Relaxed crystal structures

ZrSn2O4 (I4/mmm), relaxed in r2SCAN+rVV10:
{"group": "I4/mmm", "cell": {"a": 3.684, "c": 14.743}, "sites": [["Zr", "2a", 0, 0, 0], ["Sn", "4e", 0, 0, 0.335], ["O", "8g", 0, 0.5, 0.0854]]}

ZrSnN2 (R3m), relaxed in r2SCAN+rVV10:
{"group": "R3m", "cell": {"a": 3.308, "c": 20.018}, "sites": [["Zr", "3a", 0, 0, 0], ["Sn", "3a", 0, 0, 0.4778], ["N", "3a", 0, 0, 0.7457], ["N", "3a", 0, 0, 0.294]]}

CaZrN2 (R-3m), relaxed in r2SCAN+rVV10:
{"group": "R-3m", "cell": {"a": 3.303, "c": 16.744}, "sites": [["Ca", "3a", 0, 0, 0], ["Zr", "3b", 0, 0, 0.5], ["N", "6c", 0, 0, 0.2384]]}

ZrSn2O4 (C2/m), relaxed in r2SCAN+rVV10:
{"group": "C2/m", "cell": {"a": 11.935, "b": 3.211, "c": 7.126, "beta": 124.31}, "sites": [["Zr", "2a", 0, 0, 0], ["Sn", "4i", 0.3227, 0, 0.2692], ["O", "4i", 0.1398, 0, 0.9001], ["O", "4i", 0.3778, 0, 0.8]]}

YSnON (R3m), relaxed in r2SCAN+rVV10:
{"group": "R3m", "cell": {"a": 3.441, "c": 20.517}, "sites": [["Y", "3a", 0, 0, 0], ["Sn", "3a", 0, 0, 0.4731], ["N", "3a", 0, 0, 0.7462], ["O", "3a", 0, 0, 0.2942]]}

ZrSn2O4 (P4/mmm), relaxed in r2SCAN+rVV10:
{"group": "P4/mmm", "cell": {"a": 3.669, "c": 9.518}, "sites": [["Zr", "1a", 0, 0, 0], ["Sn", "2h", 0.5, 0.5, 0.2576], ["O", "4i", 0, 0.5, 0.1327]]}

ZrSn2O4 (I4/mmm), relaxed in r2SCAN:
{"group": "I4/mmm", "cell": {"a": 3.694, "c": 15.138}, "sites": [["Zr", "2a", 0, 0, 0], ["Sn", "4e", 0, 0, 0.339], ["O", "8g", 0, 0.5, 0.0834]]}

ZrSn2O4 (P21/c), relaxed in r2SCAN+rVV10:
{"group": "P2_1/c", "cell": {"a": 8.181, "b": 4.889, "c": 5.838, "beta": 94.06}, "sites": [["Zr", "2a", 0, 0, 0], ["Sn", "4e", 0.3285, 0.5022, 0.212], ["O", "4e", 0.098, 0.307, 0.2203], ["O", "4e", 0.2335, 0.8112, 0.002]]}

ZrSn2O4 (P4/nmm), relaxed in r2SCAN+rVV10:
{"group": "P4/nmm", "origin": 2, "cell": {"a": 3.679, "c": 14.796}, "sites": [["Zr", "2c", 0.25, 0.25, 0.0849], ["Sn", "2c", 0.25, 0.25, 0.4199], ["Sn", "2c", 0.25, 0.25, 0.7504], ["O", "2a", 0.75, 0.25, 0], ["O", "2b", 0.75, 0.25, 0.5], ["O", "4f", 0.75, 0.25, 0.1702]]}

YSn2O3F (Imm2), relaxed in r2SCAN+rVV10:
{"group": "Imm2", "cell": {"a": 3.705, "b": 3.915, "c": 14.969}, "sites": [["Y", "2a", 0, 0, 0], ["Sn", "2a", 0, 0, 0.6808], ["Sn", "2a", 0, 0, 0.3459], ["O", "2b", 0, 0.5, 0.1025], ["F", "2b", 0, 0.5, 0.6008], ["O", "2b", 0, 0.5, 0.9187], ["O", "2b", 0, 0.5, 0.4163]]}

ZrSn2S4 (C2/m), relaxed in r2SCAN+rVV10:
{"group": "C2/m", "cell": {"a": 15.796, "b": 3.815, "c": 5.877, "beta": 106.61}, "sites": [["Zr", "2a", 0, 0, 0], ["Sn", "4i", 0.2963, 0, 0.3362], ["S", "4i", 0.1452, 0, 0.8695], ["S", "4i", 0.4383, 0, 0.7133]]}

YSn2S3Cl (Cm), relaxed in r2SCAN+rVV10:
{"group": "Cm", "cell": {"a": 15.714, "b": 3.987, "c": 6.089, "beta": 105.53}, "sites": [["Y", "2a", 0, 0, 0], ["Sn", "2a", 0.2904, 0, 0.3769], ["Sn", "2a", 0.7391, 0, 0.7717], ["S", "2a", 0.1557, 0, 0.8819], ["S", "2a", 0.854, 0, 0.1823], ["S", "2a", 0.4299, 0, 0.7248], ["Cl", "2a", 0.5688, 0, 0.2954]]}

YSn2S3Cl (Cm), relaxed in r2SCAN+rVV10:
{"group": "Cm", "cell": {"a": 16.121, "b": 4.047, "c": 5.937, "beta": 105.06}, "sites": [["Y", "2a", 0, 0, 0], ["Sn", "2a", 0.3154, 0, 0.3668], ["Sn", "2a", 0.7056, 0, 0.5952], ["Cl", "2a", 0.1489, 0, 0.8372], ["S", "2a", 0.8495, 0, 0.1391], ["S", "2a", 0.4431, 0, 0.706], ["S", "2a", 0.571, 0, 0.2844]]}

YSn2S3Cl (R3m), relaxed in r2SCAN+rVV10:
{"group": "R3m", "cell": {"a": 3.974, "c": 40.929}, "sites": [["Y", "3a", 0, 0, 0], ["Sn", "3a", 0, 0, 0.4389], ["Sn", "3a", 0, 0, 0.5792], ["S", "3a", 0, 0, 0.6982], ["S", "3a", 0, 0, 0.1384], ["S", "3a", 0, 0, 0.2909], ["Cl", "3a", 0, 0, 0.8739]]}

ZrSn2O4 (C2/m), relaxed in r2SCAN+rVV10:
{"group": "C2/m", "cell": {"a": 15.252, "b": 3.285, "c": 4.826, "beta": 72.22}, "sites": [["Zr", "2a", 0, 0, 0], ["Sn", "4i", 0.6653, 0, 0.3386], ["O", "4i", 0.0937, 0, 0.2402], ["O", "4i", 0.5718, 0, 0.7595]]}

TiSn2O4 (C2/m), relaxed in r2SCAN:
{"group": "C2/m", "cell": {"a": 16.27, "b": 3.109, "c": 4.761, "beta": 70.61}, "sites": [["Ti", "2a", 0, 0, 0], ["Sn", "4i", 0.6531, 0, 0.3256], ["O", "4i", 0.09, 0, 0.1884], ["O", "4i", 0.5581, 0, 0.7498]]}

ScSn2O3F (Cm), relaxed in r2SCAN:
{"group": "Cm", "cell": {"a": 15.974, "b": 3.284, "c": 4.811, "beta": 72.49}, "sites": [["Sc", "2a", 0, 0, 0], ["Sn", "2a", 0.6444, 0, 0.3639], ["Sn", "2a", 0.3269, 0, 0.7304], ["O", "2a", 0.0756, 0, 0.2762], ["O", "2a", 0.8937, 0, 0.825], ["O", "2a", 0.56, 0, 0.7875], ["F", "2a", 0.4232, 0, 0.2828]]}

Sn3O4 (C2/m), relaxed in r2SCAN+rVV10:
{"group": "C2/m", "cell": {"a": 15.203, "b": 3.262, "c": 4.776, "beta": 72.66}, "sites": [["Sn", "2a", 0, 0, 0], ["Sn", "4i", 0.6633, 0, 0.338], ["O", "4i", 0.0915, 0, 0.2391], ["O", "4i", 0.571, 0, 0.7628]]}

TiSn2O4 (C2/m), relaxed in r2SCAN+rVV10:
{"group": "C2/m", "cell": {"a": 15.246, "b": 3.108, "c": 4.785, "beta": 70.95}, "sites": [["Ti", "2a", 0, 0, 0], ["Sn", "4i", 0.6604, 0, 0.3309], ["O", "4i", 0.0883, 0, 0.2157], ["O", "4i", 0.5662, 0, 0.7615]]}

Sn3O4 (P42/mbc), relaxed in r2SCAN+rVV10:
{"group": "P4_2/mbc", "cell": {"a": 8.621, "c": 6.195}, "sites": [["Sn", "4d", 0, 0.5, 0.25], ["Sn", "8h", 0.1469, 0.164, 0], ["O", "8g", 0.3308, 0.8308, 0.25], ["O", "8h", 0.1001, 0.6262, 0]]}

Sn3O4 (P21/c), relaxed in r2SCAN+rVV10:
{"group": "P2_1/c", "cell": {"a": 8.141, "b": 4.843, "c": 5.751, "beta": 94.85}, "sites": [["Sn", "2a", 0, 0, 0], ["Sn", "4e", 0.3263, 0.4982, 0.2091], ["O", "4e", 0.0965, 0.3024, 0.2246], ["O", "4e", 0.2313, 0.8197, 0.0027]]}
